Relaxed structures from a DFT study of CO2 adsorbed on bare monoclinic ZrO2(-111)

They can include metastable forms and reference structures, such as a clean host or a free molecule. Learned potentials proposed many of the starting structures, and made any amorphous part.

A slab (CO74Zr36), relaxed in r2SCAN+rVV10 with the first 36 atoms held:
111
Lattice="11.9703 0 0 -4.9808 11.1149 0 0 0 26" pbc="T T F"
O 8.003 3.232 5
O 2.352 6.937 5
O -3.298 10.642 5
O 10.682 0.442 5.446
O 5.032 4.147 5.446
O -0.619 7.852 5.446
O 4.436 0.532 5.537
O -1.214 4.237 5.537
O 5.106 7.942 5.537
O 8.232 0.659 5.926
Zr 9.528 2.347 5.899
O 2.582 4.364 5.926
Zr 3.877 6.052 5.899
O -3.069 8.069 5.926
Zr -1.773 9.757 5.899
O 1.8 2.027 6.142
O 8.12 5.732 6.142
O 2.47 9.437 6.142
Zr 3.832 2.599 6.155
Zr -1.819 6.304 6.155
Zr 4.501 10.009 6.155
Zr 6.307 0.128 6.431
Zr 0.589 0.353 6.428
Zr 0.657 3.833 6.431
Zr 6.909 4.058 6.428
Zr 6.976 7.538 6.431
Zr 1.258 7.763 6.428
O 5.876 2.143 6.948
O 0.226 5.848 6.948
O 6.546 9.553 6.948
O -0.562 2.257 7.149
O 5.758 5.962 7.149
O 0.108 9.667 7.149
O 8.593 3.098 7.498
O 2.943 6.803 7.498
O -2.708 10.508 7.498
O 3.772 2.947 8.138
O -1.889 6.627 8.133
O 4.439 10.353 8.145
O 6.696 0.204 8.517
O 1.034 3.905 8.521
O 7.354 7.628 8.503
O 0.244 0.309 8.736
O 6.563 4.003 8.734
O 0.918 7.715 8.731
Zr 5.537 2.069 9.051
Zr -0.095 5.771 9.065
Zr 6.204 9.476 9.05
O 4.264 0.469 9.229
O 4.918 7.887 9.235
Zr -0.292 2.288 9.331
O -1.385 4.171 9.297
Zr 6.051 5.998 9.281
Zr 0.398 9.692 9.291
Zr 8.609 3.596 9.508
Zr 2.957 7.29 9.539
O -1.575 9.148 9.542
Zr -2.679 10.996 9.479
O 9.714 1.717 9.565
O 4.105 5.427 9.587
Zr -2.854 7.548 9.741
Zr 8.447 0.114 9.77
Zr 2.807 3.863 9.756
O 1.799 1.882 10.07
O 8.101 5.588 10.066
O 2.457 9.283 10.095
O 7.295 1.972 10.308
O 1.667 5.682 10.285
O -4.005 9.396 10.291
O -1.071 6.772 10.604
O 4.575 2.954 10.663
O 5.264 10.394 10.678
O 6.069 6.519 11.294
O 0.395 10.111 11.335
O -0.302 2.555 11.403
O -2.405 11.043 11.621
O 8.909 3.623 11.667
O 3.189 7.304 11.712
O 2.454 3.711 11.839
O -3.187 7.467 11.837
O 8.114 0.027 11.873
Zr 1.538 1.737 12.223
Zr 7.667 2.029 12.39
O -0.044 5.121 12.388
Zr 7.713 5.556 12.364
Zr 2.098 9.184 12.397
Zr -3.619 9.469 12.385
Zr 1.996 5.686 12.508
O 6.554 3.849 12.646
Zr -1.15 6.959 12.6
Zr 4.518 3.292 12.651
Zr 5.198 10.703 12.662
O 0.278 0.182 12.813
O 0.872 7.479 12.815
O 6.423 8.948 12.836
O 5.772 1.504 12.899
Zr -1.34 3.583 12.901
Zr 5.108 7.238 12.892
Zr -0.507 10.909 12.936
O 4.031 5.319 13.162
O 3.322 1.697 13.325
O 9.557 1.665 13.299
O -2.388 5.472 13.311
O -1.759 9.089 13.265
O 3.989 9.152 13.349
O 6.653 6.388 13.795
O 1.022 10.046 13.821
O 0.611 2.791 13.866
C 0.602 3.968 14.493
O 1.628 4.715 14.468
O -0.545 4.282 14.924
